Relaxed structures: amorphous P9Se66Te25

A learned potential made each cell by melting and quenching, and DFT then relaxed it at 0 K.

A cell of the glass, with its volume free (P8Se65Te25), relaxed in r2SCAN+rVV10:
98
Lattice="14.5642 0 0 0 14.5642 0 0 0 14.5642" pbc="T T T"
Se 7.607 4.584 0.501
Se 5.351 13.078 0.586
Se 8.426 11.169 0.72
P 14.287 13.364 0.889
Se 11.258 1.588 1.214
Se 3.548 1.988 1.44
Te 3.054 11.907 1.382
Se 2.583 7.621 1.507
Se 6.503 7.785 1.459
Se 9.506 9.234 1.531
Se 11.23 5.034 1.953
Te 1.081 2.77 2.235
P 6.851 5.631 2.195
Se 13.758 7.385 2.212
Se 9.819 0.146 2.39
Se 0.691 10.663 2.515
Se 11.396 10.123 2.644
Se 12.847 13.245 2.683
Se 6.082 13.319 2.827
Se 7.98 1.548 2.856
Se 4.769 5.119 2.923
P 1.004 8.493 2.913
Te 12.339 2.975 3.104
Se 4.821 2.754 3.208
Te 6.758 9.27 3.484
Se 1.63 4.827 3.653
Te 10.258 6.59 3.654
Se 7.984 5.491 4.143
Te 4.21 12.281 4.2
Se 4.316 9.349 4.255
Se 13.531 0.115 4.417
Te 10.251 11.457 4.491
Se 1.226 14.148 4.752
Se 1.254 8.207 5.035
Te 7.903 1.862 5.404
Se 13.379 4.416 5.859
Se 7.579 13.899 5.864
Te 4.15 7.314 6.015
Se 9.602 9.558 6.038
Te 1.162 11.878 5.981
Te 1.439 4.209 6.119
Se 4.281 0.328 6.343
Se 4.492 4.38 6.31
Se 6.549 7.848 6.866
Se 5.584 11.572 7.097
Se 11.749 0.337 7.295
Se 11.502 9.153 7.404
P 5.954 13.822 7.488
Se 9.106 5.932 7.648
Se 12.816 4.09 8.072
P 6.871 5.938 8.055
Se 3.331 1.477 8.165
P 4.803 3.222 8.214
Se 1.933 12.665 8.294
Se 13.772 0.969 8.388
Se 6.817 2.571 8.502
Te 14.252 6.834 8.451
Se 1.097 9.031 8.536
Se 11.494 11.049 8.796
Te 10.025 1.154 8.938
Te 3.435 8.308 9.22
Se 6.163 10.817 9.321
Te 14.437 13.379 9.598
Se 10.082 5.451 9.785
Se 8.07 12.164 9.786
Se 3.914 4.441 9.865
P 9.575 10.411 9.892
Se 6.583 6.313 10.289
Te 0.798 3.326 10.449
Se 10.473 13.939 10.737
Se 13.96 6.48 10.951
Te 8.787 7.309 11.129
Se 4.199 13.966 11.06
Se 12.976 2.584 11.193
P 12.315 8.009 11.305
Se 6.348 0.038 11.63
Se 13.412 10.025 11.615
Se 3.163 8.586 11.749
Te 4.081 11.555 11.929
Te 5.296 3.208 11.968
Se 10.321 10.699 12.083
Te 8.681 2.349 12.35
Se 6.805 9.21 12.438
Se 2.681 6.334 12.488
Se 10.663 0.74 12.668
Se 1.683 3.089 12.845
Te 10.706 5.171 12.857
Se 8.027 11.097 12.877
Se 1.711 0.796 13.345
Se 12.807 3.716 13.254
Se 11.939 7.458 13.499
Se 2.095 11.97 13.481
Te 4.928 5.494 13.574
Te 6.588 1.327 13.955
Te 13.802 9.94 14.166
Se 12.726 12.354 14.162
Se 14.139 0.877 14.538
Te 0.604 6.907 14.502

A cell of the glass, with its volume free (P10Se67Te25), relaxed in r2SCAN+rVV10:
102
Lattice="14.8397 0 0 0 14.8397 0 0 0 14.8397" pbc="T T T"
Se 9.967 11.141 0.1
P 0.531 3.996 0.24
Se 7.721 2.334 0.333
P 0.346 1.782 0.528
Se 12.905 1.648 0.559
Se 2.781 4.179 0.56
P 12.177 7.958 0.727
Se 9.426 3.792 0.843
Se 1.592 10.509 1.076
Te 5.717 7.97 1.822
Se 8.307 10.98 1.754
Se 4.611 12.16 2.098
Se 13.423 13.049 2.128
Te 2.041 12.921 2.189
Se 5.686 14.223 2.224
Se 11.038 6.601 2.29
Se 1.271 1.598 2.571
Te 12.209 2.846 2.695
Se 0.397 9.5 2.719
Te 12.853 10.682 2.816
Se 3.613 7.475 3.148
P 4.133 5.261 3.7
Se 9.619 11.404 3.713
Se 0.955 3.678 3.769
Se 8.744 2.882 3.988
P 10.877 8.169 3.956
Se 11.474 0.831 4.083
Se 4.319 0.068 4.169
Se 8.669 7.549 4.222
Se 5.235 2.164 4.431
Te 13.617 14.286 4.415
Se 1.37 12.436 4.471
Te 8.46 13.705 4.474
Te 14.148 6.955 4.737
Se 6.069 5.509 4.835
Te 5.936 10.446 4.815
Se 10.011 4.489 5.227
Se 2.744 5.165 5.511
Te 7.408 1.738 5.828
Se 14.731 2.78 5.787
Se 11.842 7.112 5.768
Se 6.516 12.621 5.889
Te 0.651 9.024 5.997
P 11.326 12.097 5.992
Te 7.581 8.708 6.242
Se 9.976 13.843 6.586
Se 2.942 0.861 6.674
Te 4.573 6.583 6.838
Se 2.855 11.929 6.98
Te 11.072 3.257 7.156
Se 10.62 10.266 7.237
Se 14.506 4.386 7.471
Se 13.048 12.454 7.491
Se 1.808 14.016 7.796
Se 5.101 0.925 7.859
Se 5.71 4.665 8.092
P 12.638 10.329 8.281
Se 0.386 8.288 8.431
Se 8.808 6.173 8.526
P 9.568 4.111 9.059
Se 1.317 4.305 9.148
Te 2.386 6.787 9.126
Te 3.597 10.891 9.162
Se 12.905 0.975 9.276
Se 5.727 12.255 9.439
Se 0.413 1.424 9.463
Se 0.257 12.14 9.568
Se 8.064 2.752 9.676
Te 10.555 7.807 9.735
Se 12.421 6.008 9.768
Se 8.445 10.231 9.905
Te 4.815 14.614 10.031
Te 4.995 5.102 10.543
Te 5.367 8.103 10.623
Se 12.211 10.309 10.578
Se 11.079 4.374 10.761
Se 3.713 2.662 11.016
Te 10.284 11.897 11.034
Se 12.075 1.197 11.405
P 14.702 13.169 11.376
Te 1.151 0.466 11.799
Te 7.539 9.055 11.973
Se 1.541 10.007 12.243
Se 7.118 12.993 12.379
Te 12.375 13.626 12.561
Se 0.323 4.195 12.792
Se 7.571 5.325 12.837
Se 4.998 2.236 12.943
Te 14.158 8.202 12.963
P 0.639 11.827 13.011
Se 8.544 1.356 13.139
Te 1.462 6.445 13.101
Se 6.314 11.09 13.344
Se 9.008 13.987 13.677
Se 5.346 5.378 13.765
Se 2.14 13.217 13.784
Se 12.419 6.382 13.988
Se 13.584 11.453 14.06
Se 5.002 7.682 14.234
Se 10.52 8.945 14.252
Se 8.779 5.948 14.687
Se 3.612 2.004 14.807

A cell of the glass, with its volume free (P8Se65Te25), relaxed in r2SCAN+rVV10:
98
Lattice="14.5888 0 0 0 14.5888 0 0 0 14.5888" pbc="T T T"
Se 10.459 3.156 0.026
Se 5.595 12.006 0.024
Se 11.084 9.313 0.242
Se 11.821 11.494 0.187
Se 12.8 3.328 0.264
Te 13.372 7.896 0.41
Se 4.338 6.821 0.634
Se 8.05 13.947 0.821
Se 7.407 4.286 0.913
Se 1.307 5.057 0.98
P 9.469 4.557 1.513
Se 10.299 6.515 1.7
Se 0.791 11.401 1.664
Te 3.203 14.343 1.682
Se 13.71 2.201 2.146
P 3.068 5.666 2.135
Te 6.418 7.113 2.114
Se 11.282 12.279 2.396
Se 1.791 8.871 2.537
Se 8.044 10.549 2.842
Se 7.835 0.433 2.903
Se 4.141 3.891 2.902
Se 10.06 1.348 2.975
Se 2.251 12.379 3.146
Se 13.184 13.326 3.188
Te 5.73 9.555 3.343
Te 14.585 4.249 3.401
Te 13.986 9.311 3.478
Se 9.846 3.575 3.569
Se 2.585 6.986 3.888
Se 5.256 13.342 4.11
Te 5.799 5.072 4.65
Se 8.816 6.587 4.807
Se 0.762 0.692 4.955
Te 9.174 10.472 5.12
Se 10.453 8.253 5.164
Se 13.853 11.88 5.181
Se 3.071 10.202 5.683
Se 8.683 13.674 5.668
P 5.468 0.071 5.765
Te 11.673 1.151 5.838
Se 3.938 1.741 5.754
Te 14.068 7.965 5.859
Se 7.486 1.167 6.029
Te 13.57 3.183 6.029
Se 11.861 5.139 6.25
P 0.073 13.781 6.339
Se 5.185 3.47 6.707
Se 7.609 6.161 6.802
Se 6.283 9.745 7.018
P 4.152 9.238 7.25
Se 3.905 6.971 7.301
Te 0.44 10.306 7.319
Se 5.298 13.396 7.608
Se 13.027 0.018 7.687
Se 9.769 13.329 7.71
Se 1.519 12.993 7.756
Te 8.979 3.982 8.139
Se 2.199 4.472 8.572
Se 12.781 10.618 8.606
Te 11.701 5.823 8.711
Se 14.042 6.954 9.018
Se 8.983 8.626 9.071
Se 5.31 0.598 9.182
Se 10.598 1.92 9.222
P 2.823 7.313 9.27
Se 6.695 8.915 9.318
Se 3.51 9.634 9.382
Se 6.87 3.686 9.53
Te 8.17 12.351 9.466
P 0.703 5.226 9.876
Se 1.379 0.495 10.114
Se 9.72 10.569 10.31
Se 13.799 3.61 10.48
Se 3.571 14.379 10.582
Se 11.914 13.593 10.66
Se 3.989 6.329 10.992
Te 13.644 10.059 11.002
Se 10.923 2.498 11.444
Se 11.337 7.495 11.514
Se 13.711 12.565 11.748
Te 0.756 2.216 11.98
Te 1.613 6.382 12.035
Se 9.341 6.285 12.089
Se 8.056 14.55 12.135
Te 7.249 3.971 12.162
Te 6.391 8.66 12.507
Te 10.606 0.184 12.6
Te 4.732 3.102 12.58
Te 7.234 11.257 12.703
Te 12.974 6.061 12.81
Te 2.214 12.359 12.772
Se 5.289 0.716 13.571
Se 8.277 7.466 13.788
Se 0.181 9.568 13.818
P 7.487 1.123 14.058
Se 3.6 10.841 14.238
Se 1.498 14.317 14.434

A cell of the glass, with its volume free (P10Se67Te25), relaxed in r2SCAN+rVV10:
102
Lattice="14.7471 0 0 0 14.7471 0 0 0 14.7471" pbc="T T T"
Se 0.593 8.572 0.036
P 5.634 3.917 0.215
Se 6.305 6.106 0.23
Se 0.276 1.659 0.342
Se 2.589 5.88 0.472
Te 8.648 10.647 0.596
Se 14.129 12.377 0.621
P 14.072 3.546 0.878
Se 11.911 0.863 0.955
Te 9.304 3.903 1.186
Se 5.492 0.502 1.285
Te 9.974 14.259 1.745
P 14.348 7.485 1.817
Se 12.294 8.548 1.905
Se 6.437 11.851 2.009
Se 8.993 7.743 2.319
Te 1.176 4.766 2.353
Se 12.495 12.541 2.394
Se 3.61 14.278 2.434
Se 5.893 3.606 2.52
Te 5.116 9.009 2.724
Se 2.138 2.4 2.767
Se 11.56 5.029 2.809
P 10.874 7.07 3.052
Se 0.935 8.521 3.389
Se 6.403 5.62 3.587
Se 4.356 6.808 3.799
Se 12.772 10.822 4.026
P 6.962 11.735 4.15
Se 4.509 14.681 4.542
Se 3.578 3.091 4.559
Se 13.572 0.648 4.724
Se 8.708 2.28 4.681
Se 8.872 12.458 4.702
Se 6.498 9.628 4.84
Se 11.341 0.068 5.016
Se 14.202 8.265 5.178
Se 5.1 12.484 5.23
Se 0.019 4.523 5.342
Se 10.944 7.073 5.323
Se 1.646 11.585 5.37
Se 10.186 9.261 6.032
Te 6.672 2.481 6.246
Se 11.584 3.433 6.242
Se 12.729 11.773 6.168
P 10.178 1.672 6.317
P 0.173 6.399 6.292
Se 2.417 2.752 6.629
Se 0.074 14.741 6.632
P 2.965 10.177 6.681
P 0.054 12.458 6.714
Te 7.759 6.644 7.015
Se 2.265 6.827 6.998
Se 3.333 0.762 7.526
Se 7.761 11.331 7.719
Se 12.875 2.53 7.995
Se 1.622 8.885 7.97
Se 13.494 6.47 8.105
Se 5.767 7.858 8.059
Te 7.571 4.166 8.216
Se 10.402 8.816 8.335
Se 3.74 11.564 8.35
Se 6.568 13.329 8.26
Se 0.366 11.907 8.759
Te 5.033 1.283 9.441
Se 12.377 9.692 9.373
Te 6.995 9.606 9.547
Te 1.54 3.959 9.753
Se 12.12 3.729 9.872
Te 8.416 13.722 10.037
Te 0.22 6.312 10.225
Te 13.187 13.65 10.281
Te 9.91 2.447 10.471
Te 3.842 10.062 10.481
Se 11.627 11.495 10.658
Se 3.597 14.514 10.928
Te 0.098 2.01 11.11
Te 10.568 6.659 11.06
Se 7.518 0.83 11.443
Se 8.323 5.491 11.433
Se 1.387 10.177 11.532
Se 7.9 11.726 11.527
Se 4.68 4.995 11.799
Se 7.316 7.611 12.042
Te 1.5 12.51 12.59
Se 12.663 14.603 12.567
Te 2.251 1.18 12.727
P 5.466 6.6 12.91
Te 10.667 1.585 13.113
Te 5.295 12.195 13.14
Se 1.634 5.014 13.228
Se 4.086 8.343 13.175
Se 10.251 9.849 13.282
Te 11.198 7.492 13.593
Se 5.002 0.204 13.827
Se 14.093 4.996 13.865
Se 10.827 4.135 13.966
Se 6.124 9.791 14.019
Te 13.513 10.238 14.129
Te 8.997 13.167 14.082
Se 7.475 2.762 14.331
Se 3.055 11.857 14.488

A cell of the glass, with its volume free (P8Se65Te25), relaxed in r2SCAN+rVV10:
98
Lattice="14.5702 0 0 0 14.5702 0 0 0 14.5702" pbc="T T T"
Se 9.294 3.846 0.006
Se 13.899 12.743 0.268
Te 11.843 4.454 0.38
P 4.395 13.579 0.42
P 8.854 0.334 0.883
Se 0.599 1.412 0.919
Se 6.171 7.032 1.137
Se 6.368 10.562 1.247
Se 1.737 3.354 1.546
Te 0.199 5.397 1.483
Se 11.639 7.325 1.746
Te 4.501 5.286 1.844
Te 9.111 10.346 1.853
Te 11.06 14.13 1.861
Te 3.311 0.245 2.371
P 5.517 8.896 2.38
Te 6.332 3.362 2.537
Se 11.732 9.654 2.54
Se 3.418 8.924 2.683
Se 8.627 8.183 3.202
Se 0.803 11.046 3.364
Te 11.257 3.551 3.623
Se 0.142 8.841 3.864
Te 13.32 5.802 4.001
Se 13.356 12.235 3.958
Se 5.185 14.126 3.967
Se 13.228 1.993 4.054
Se 9.946 13.823 4.129
Te 7.992 4.926 4.159
Te 8.887 1.634 4.301
P 6.676 8.614 4.288
Se 7.022 10.751 4.878
Se 1.926 2.63 5.049
Te 3.958 12.108 5.035
Te 10.827 9.304 5.285
Se 4.601 5.35 5.735
Se 1.846 13.338 5.807
Se 11.382 6.573 5.909
Se 5.233 3.103 6.022
Te 14.1 3.312 6.176
Se 0.22 8.663 6.216
Te 12.771 11.205 6.19
Se 1.787 6.822 6.477
Se 11.332 4.085 6.64
Se 8.339 6.373 6.615
P 3.27 2.118 6.788
Se 4.24 8.91 6.762
Se 6.805 0.335 6.856
Te 9.008 1.745 7.197
Se 13.28 1.067 7.339
Te 5.751 10.817 7.329
Te 6.053 6.355 7.68
Se 9.091 12.188 7.7
Se 10.823 8.985 7.993
Se 2.244 14.166 7.976
Se 2.359 3.491 8.346
Se 2.349 7.277 8.719
Se 1.637 10.708 8.756
Te 11.157 13.272 8.776
Se 6.386 4.011 8.911
Se 11.751 4.797 8.92
P 9.298 10.288 8.894
Se 7.291 9.357 9.036
Se 6.282 0.073 9.177
Se 0.667 12.786 9.153
Te 13.421 1.426 9.825
Se 0.721 6.163 10.01
Te 8.283 1.305 10.121
Te 3.827 11.374 10.082
Se 11.319 2.893 10.178
Se 13.625 7.825 10.217
Se 3.233 2.299 10.253
Se 7.794 5.046 10.464
Se 9.91 13.947 10.865
Se 4.425 9.084 10.981
Te 10.408 10.307 11.297
Se 0.115 9.463 11.528
Se 4.456 5.614 11.875
Se 2.936 3.784 11.98
Se 6.077 11.938 12.213
Se 6.535 4.83 12.51
Se 8.328 9.689 12.658
P 6.974 13.884 12.685
Se 12.122 6.134 13.007
Se 0.366 1.534 13.122
Se 12.501 13.392 13.065
Se 12.63 1.219 13.17
Se 8.981 7.491 13.236
Se 2.885 13.756 13.305
Te 3.996 9.311 13.52
Se 9.387 1.685 13.673
Se 2.205 7.512 13.697
Se 0.133 8.672 13.772
Se 11.766 9.862 13.811
Te 1.48 11.693 13.811
Se 5.657 0.671 14.067
P 11.072 7.833 14.108
Se 8.569 13.06 14.16

A cell of the glass, with its volume free (P10Se67Te25), relaxed in r2SCAN+rVV10:
102
Lattice="14.7118 0 0 0 14.7118 0 0 0 14.7118" pbc="T T T"
Se 7.941 4.883 0.083
P 8.852 9.443 0.191
Te 9.957 14.202 0.317
Se 8.68 2.663 0.412
Te 12.136 11.459 0.372
Se 12.378 0.477 0.527
Te 3.613 12.976 0.688
Se 1.216 13.931 0.834
Se 5.151 2.92 0.992
Se 2.055 7.089 1.119
P 6.824 1.485 1.254
Se 7.521 10.945 1.327
Se 10.033 8.296 1.591
Se 13.656 5.283 1.671
Te 1.074 9.962 1.758
Se 14.683 12.328 2.115
Te 7.996 5.922 2.404
Se 12.561 1.542 2.54
Se 1.918 3.568 2.838
Se 5.232 8.625 2.782
Te 3.652 6.628 3.026
Se 13.018 7.09 3.016
Se 4.597 13.211 3.087
Se 8.536 13.606 3.144
Se 3.092 1.557 3.452
Se 7.194 1.691 3.523
Te 6.042 4.042 3.521
Se 10.64 4.459 3.879
P 3.196 11.588 3.925
Se 8.329 9.061 4.1
Se 12.628 14.485 4.146
P 11.086 6.606 4.248
Se 10.393 10.384 4.322
Se 1.435 0.269 4.448
Se 4.588 9.939 4.647
Se 12.577 3.555 5.071
Te 0.895 4.256 5.088
P 9.231 13.781 5.16
Se 10.922 0.509 5.552
Se 14.027 11.806 5.732
Se 7.286 3.997 5.885
Se 13.702 9.469 5.906
Se 9.855 11.747 6.088
Se 7.381 9.176 6.219
Se 3.038 12.069 6.157
Se 3.269 4.324 6.295
Se 11.811 6.627 6.425
Te 5.54 12.915 6.423
Se 2.407 7.731 6.551
Se 1.216 1.019 6.675
Se 7.964 14.64 6.706
Se 6.227 5.758 6.991
P 12.258 4.508 7.096
Se 4.679 0.554 7.217
Se 8.026 7.229 7.402
Se 12.962 12.808 7.541
P 2.274 5.756 7.682
Se 10.18 3.701 7.817
Te 0.586 8.948 7.833
P 2.604 14.568 8.091
Se 13.107 1.49 8.247
Se 0.318 5.046 8.164
P 11.308 2.169 9.061
Te 4.961 9.149 9.083
Se 14.671 12.805 9.221
Te 6.139 3.168 9.314
Se 10.69 7.754 9.349
Se 11.795 9.787 9.25
Se 9.567 0.619 9.422
Se 3.693 5.903 9.49
Se 2.175 1.553 9.565
Te 7.955 9.876 9.741
Te 5.962 0.429 9.779
Se 4.387 11.461 10.064
Se 2.826 8.026 10.238
Se 2.229 10.903 10.757
Se 7.589 11.845 11.042
Se 11.954 2.883 11.078
Se 13.415 12.347 11.137
Se 9.148 8.04 11.193
Se 13.186 6.616 11.264
Te 13.471 9.726 11.302
P 9.261 0.995 11.645
Te 1.517 0.262 11.68
Se 5.763 6.262 11.733
Se 9.811 3.2 11.981
Te 6.19 3.795 12.049
Se 7.167 0.623 12.251
Se 3.102 3.681 12.498
Te 0.921 6.74 12.499
Se 10.592 14.156 12.507
Se 11.695 6.811 13.109
Te 0.581 4.096 13.214
Te 2.215 10.48 13.41
Te 3.411 1.308 13.473
Te 4.825 9.395 13.538
Se 10.266 10.535 13.512
Te 3.85 6.616 13.739
Se 7.536 8.191 13.654
Se 6.313 11.761 14.26
Te 13.786 9.226 14.575
Te 11.808 4.81 14.695
